Tetragonal Rb4Mg4BiAs3 from first principles

Rb4Mg4BiAs3 was derived from RbMgSb (P4/nmm; itself a constructed crystal) by replacing Sb by As, then replacing 25% of the As by Bi in an ordered pattern.

Structure relaxed by HSE06 in the program VASP. Relaxed separately: r2SCAN (VASP).

Computing times, on virtual CPUs of a shared Intel Xeon server
Method | k-points | One run
HSE06 (VASP) | 3×3×3 | 3 min on 12 CPUs
r2SCAN (VASP) | 4×4×4 | 5.2 min on 1 CPU
r2SCAN+D4 (VASP) | 4×4×4 | 9 min on 1 CPU
SCAN+rVV10 (VASP) | 4×4×4 | 6.3 min on 1 CPU
CAM-B3LYP (VASP) | 2×2×2 | 89 s on 4 CPUs
One run is the wall time to compute the 12-atom cell from scratch, at fixed geometry with those k-points, plus any analysis of its bands, orbitals and charges, which differs between methods. Semilocal runs correct the energies, forces and stresses of HSE06 (VASP) for a coarse k-mesh, and a single run's time leaves them out.

Spin-orbit coupling is left out of the properties listed below, though the crystal holds Bi. The HSE06 k-mesh is coarse, which can put its gap about 0.05 eV off.

The crystal is tetragonal (I4mm). Its primitive cell in fractional coordinates:
a, b, c = 6.647, 6.647, 9.587 Å; α, β, γ = 110.29°, 110.29°, 90°
Mg 0.9961 0.9961 0.0064
Mg 0.5103 0.5103 0.0064
Mg 0.9961 0.5103 0.0064
Mg 0.5103 0.9961 0.0064
Rb 0.9229 0.9229 0.3458
Rb 0.4243 0.4243 0.3486
Rb 0.5718 0.0718 0.6437
Rb 0.0718 0.5718 0.6437
Bi 0.1515 0.1515 0.803
As 0.6661 0.6661 0.8322
As 0.3393 0.8393 0.1787
As 0.8393 0.3393 0.1787

Property | Method and value
Band gap (eV) | HSE06 gives 1.42, r2SCAN gives 1.32
Formation energy (eV/atom) | HSE06 gives −0.700, r2SCAN gives −0.764
Volume per atom (Å³) | HSE06 gives 30.77, r2SCAN gives 30.59

In HSE06 the gap is indirect; the conduction edge is mainly As s and Rb s. CAM-B3LYP typically makes a semiconductor's gap 2.5 eV too wide. The hybrid CAM-B3LYP in the program VASP disagrees on the band gap, giving 3.84 eV. Local-orbital optB88-vdW in the program SIESTA disagrees on the band gap, giving 0.79 eV.

At 0 K, the machine-learned potential PET-OMat-S finds no imaginary vibration in a supercell of 48 atoms. Its HSE06 energy of mixing from RbMgAs and RbMgBi in the P4/nmm structure is +16 meV/atom.